Relaxed structures: Fm-3m Yb(100) on P6/mmm AlB2(10-12)

5 cells of Yb(100) on 4 of AlB2(10-12), with [031] along [5-4-1-3]; the film is strained by +2.3% and −0.1% in the plane and −1.8% along its normal. The learned potential PET-MAD placed the film on the substrate, for up to three pairs of terminations. DFT then relaxed up to 6 Å on each side of the interface, with the rest of the substrate held and the rest of the film rigid, and the same atoms of each slab alone.

The interface (Al32B64Yb25), relaxed in r2SCAN+rVV10:
121
Lattice="5.9766 6.1195 0 -5.9766 6.1195 0 0 0 38.4" pbc="T T F"
Al -0.002 0.744 7.411
Al -2.991 6.864 7.411
Al -0.002 6.864 7.411
Al 2.986 6.864 7.411
B -2.993 4.585 8.047
B -0.005 4.585 8.047
B 2.984 4.585 8.047
B -0.005 10.704 8.047
B -4.486 5.321 8.347
B -1.498 5.321 8.347
B 1.49 5.322 8.347
B 4.479 5.322 8.347
Al -1.503 3.047 8.531
Al 1.485 3.047 8.531
Al -1.503 9.166 8.531
Al 1.485 9.166 8.531
B -4.481 6.859 9.225
B -1.493 6.859 9.225
B 1.496 6.859 9.225
B 4.484 6.859 9.225
B 0.001 1.444 9.702
B -2.988 7.564 9.702
B 0 7.564 9.702
B 2.989 7.564 9.702
Al -2.99 5.212 10.18
Al -0.001 5.212 10.18
Al 2.987 5.212 10.18
Al -0.001 11.331 10.18
B 0.002 2.881 10.652
B -2.987 9 10.652
B 0.002 9 10.652
B 2.99 9 10.652
B -1.493 3.603 11.112
B 1.495 3.603 11.112
B -1.493 9.723 11.112
B 1.495 9.723 11.112
Al -4.485 7.424 11.528
Al -1.497 7.424 11.528
Al 1.491 7.424 11.528
Al 4.48 7.424 11.528
B -4.481 5.087 11.99
B -1.493 5.087 11.99
B 1.495 5.087 11.99
B 4.484 5.087 11.99
B -2.988 5.813 12.455
B 0 5.813 12.455
B 2.988 5.813 12.455
B 0 11.933 12.455
Al -2.988 3.483 12.915
Al 0 3.483 12.915
Al 2.988 3.483 12.915
Al 0 9.603 12.915
B -0.001 1.156 13.365
B -2.988 7.263 13.385
B -0.002 7.267 13.378
B 2.988 7.271 13.37
B -1.494 1.902 13.802
B 1.495 1.888 13.835
B -1.497 7.994 13.839
B 1.492 8.014 13.824
Al -4.47 5.697 14.327
Al -1.503 5.676 14.349
Al 1.476 5.685 14.321
Al 4.489 5.7 14.298
B -1.497 3.367 14.713
B 1.49 3.362 14.726
B -1.497 9.467 14.736
B 1.493 9.488 14.72
B -2.987 4.092 15.188
B -0.008 4.095 15.173
B 2.984 4.103 15.169
B -0.003 10.216 15.168
Al 0.013 1.753 15.703
Al -0.019 7.829 15.745
Al 2.992 7.849 15.674
Al -2.993 7.814 15.772
B -2.985 5.559 16.123
B 0.003 5.555 16.106
B 2.985 5.581 16.06
B -0.007 11.701 16.059
B 4.47 6.308 16.537
B 1.505 6.261 16.59
B -4.497 6.244 16.652
B -1.482 6.217 16.713
Al -1.567 10.082 16.985
Al 1.485 10.096 17.048
Al 1.543 3.919 17.101
Al -1.471 3.955 17.278
B -1.493 1.72 17.422
B 1.516 7.805 17.44
B 1.468 1.648 17.54
B -1.489 7.775 17.551
B -0.006 2.436 17.835
B 3.002 8.532 17.769
B -3.011 8.52 17.912
B 0.014 8.532 17.893
Yb 5.735 6.043 18.737
Yb 0.239 6.015 18.844
Yb -2.994 6.053 18.922
Yb 1.716 8.964 19.814
Yb -1.535 9.295 19.811
Yb 1.301 2.647 20.199
Yb 3.131 6.163 21.494
Yb -1.594 3.89 21.583
Yb 0.776 11.309 21.873
Yb -0.444 7.267 21.974
Yb -0.432 1.341 24.041
Yb 0.763 5.013 24.041
Yb -2.823 6.237 24.041
Yb 1.959 8.685 24.041
Yb -1.627 9.909 24.041
Yb 1.957 2.562 26.86
Yb -1.629 3.786 26.86
Yb 3.152 6.234 26.86
Yb -0.434 7.458 26.86
Yb 0.762 11.13 26.86
Yb -0.429 1.336 29.634
Yb 0.766 5.008 29.634
Yb -2.82 6.232 29.634
Yb 1.961 8.679 29.634
Yb -1.625 9.903 29.634

The strained slab of Fm-3m Yb(100) alone (Yb25), relaxed in r2SCAN+rVV10:
25
Lattice="5.9766 6.1195 0 -5.9766 6.1195 0 0 0 25.6" pbc="T T F"
Yb -0.509 1.034 7.901
Yb 0.687 4.705 7.901
Yb -2.899 5.929 7.901
Yb 1.882 8.377 7.901
Yb -1.704 9.601 7.901
Yb 1.882 2.258 10.347
Yb -1.704 3.481 10.347
Yb 3.077 5.929 10.347
Yb -0.509 7.153 10.347
Yb 0.686 10.825 10.347
Yb -0.509 1.034 12.807
Yb 0.686 4.705 12.807
Yb -2.9 5.929 12.807
Yb 1.882 8.377 12.807
Yb -1.704 9.601 12.807
Yb 1.88 2.255 15.626
Yb -1.706 3.479 15.626
Yb 3.075 5.927 15.626
Yb -0.511 7.15 15.626
Yb 0.685 10.822 15.626
Yb -0.506 1.029 18.401
Yb 0.689 4.7 18.401
Yb -2.897 5.924 18.401
Yb 1.884 8.372 18.401
Yb -1.702 9.596 18.401

The interface (Al32B64Yb25), relaxed in r2SCAN+rVV10:
121
Lattice="5.9766 6.1195 0 -5.9766 6.1195 0 0 0 38.4" pbc="T T F"
B -2.992 4.575 7.292
B -0.004 4.575 7.292
B 2.984 4.575 7.292
B -0.004 10.694 7.292
B -4.486 5.336 7.543
B -1.497 5.336 7.543
B 1.491 5.336 7.543
B 4.479 5.336 7.543
Al -1.498 3.091 7.976
Al 1.49 3.091 7.976
Al -1.498 9.21 7.976
Al 1.49 9.21 7.976
B -4.485 6.888 8.403
B -1.497 6.888 8.403
B 1.491 6.888 8.403
B 4.48 6.888 8.403
B -0.002 1.443 8.907
B -2.991 7.562 8.907
B -0.002 7.562 8.907
B 2.986 7.562 8.907
Al -2.99 5.315 9.368
Al -0.002 5.315 9.368
Al 2.986 5.315 9.368
Al -0.002 11.434 9.368
B 0.001 2.863 9.896
B -2.987 8.983 9.896
B 0.001 8.983 9.896
B 2.989 8.983 9.896
B -1.494 3.596 10.335
B 1.494 3.596 10.335
B -1.494 9.716 10.335
B 1.494 9.716 10.335
Al -4.485 7.416 10.735
Al -1.496 7.416 10.735
Al 1.492 7.416 10.735
Al 4.48 7.416 10.735
B -4.48 5.085 11.194
B -1.492 5.085 11.194
B 1.497 5.085 11.194
B 4.485 5.085 11.194
B -2.987 5.811 11.675
B 0.001 5.811 11.675
B 2.99 5.811 11.675
B 0.001 11.93 11.675
Al -2.988 3.483 12.124
Al 0 3.483 12.124
Al 2.988 3.483 12.124
Al 0 9.603 12.124
B 0 1.153 12.584
B -2.988 7.273 12.584
B 0 7.273 12.584
B 2.988 7.273 12.584
B -1.496 1.881 13.05
B 1.495 7.999 13.032
B 1.496 1.872 13.052
B -1.491 7.99 13.063
Al -1.512 5.676 13.526
Al 1.497 5.705 13.496
Al 4.5 5.665 13.521
Al -4.476 5.639 13.572
B -1.491 3.364 13.946
B 1.499 3.357 13.94
B -1.496 9.467 13.964
B 1.49 9.46 13.979
B -2.989 4.069 14.444
B 0.003 4.087 14.397
B 2.994 4.07 14.397
B -0.005 10.175 14.457
Al -0.01 1.784 14.878
Al -2.961 7.887 14.925
Al 0.05 7.922 14.966
Al 2.951 7.959 14.981
B -2.986 5.549 15.345
B 0.005 5.55 15.32
B 2.99 5.548 15.294
B 0.002 11.678 15.32
B 1.507 6.282 15.74
B 4.471 6.326 15.72
B -4.475 6.318 15.765
B -1.485 6.269 15.766
Al 1.516 3.95 16.232
Al -1.649 3.94 16.452
Al -1.272 9.97 16.524
B -1.498 1.659 16.703
B 1.498 1.716 16.698
B -1.49 7.697 16.738
B 1.528 7.69 16.763
B -0.027 2.418 17.114
B 0.027 8.292 17.245
B -2.95 8.492 17.191
B 2.997 8.368 17.311
Al -0.01 0.145 17.454
Al 3.093 5.895 17.564
Al -0.006 5.981 17.693
Al -3.135 6.218 17.681
Al 1.416 9.789 17.928
Yb 1.438 3.292 19.108
Yb -1.349 8.232 19.423
Yb -2.045 4.053 19.495
Yb 1.962 7.318 19.733
Yb 0.335 11.561 20.157
Yb 3.555 4.495 22.193
Yb 0.017 5.635 22.161
Yb -3.409 6.962 22.231
Yb -1.067 1.984 22.25
Yb 1.294 9.304 22.373
Yb 1.276 3.233 24.718
Yb -2.31 4.456 24.718
Yb 2.472 6.904 24.718
Yb -1.114 8.128 24.718
Yb 0.081 11.8 24.718
Yb -1.116 2.006 27.537
Yb 3.666 4.454 27.537
Yb 0.08 5.678 27.537
Yb -3.506 6.901 27.537
Yb 1.275 9.349 27.537
Yb 1.279 3.227 30.311
Yb -2.307 4.451 30.311
Yb 2.474 6.899 30.311
Yb -1.112 8.123 30.311
Yb 0.084 11.795 30.311
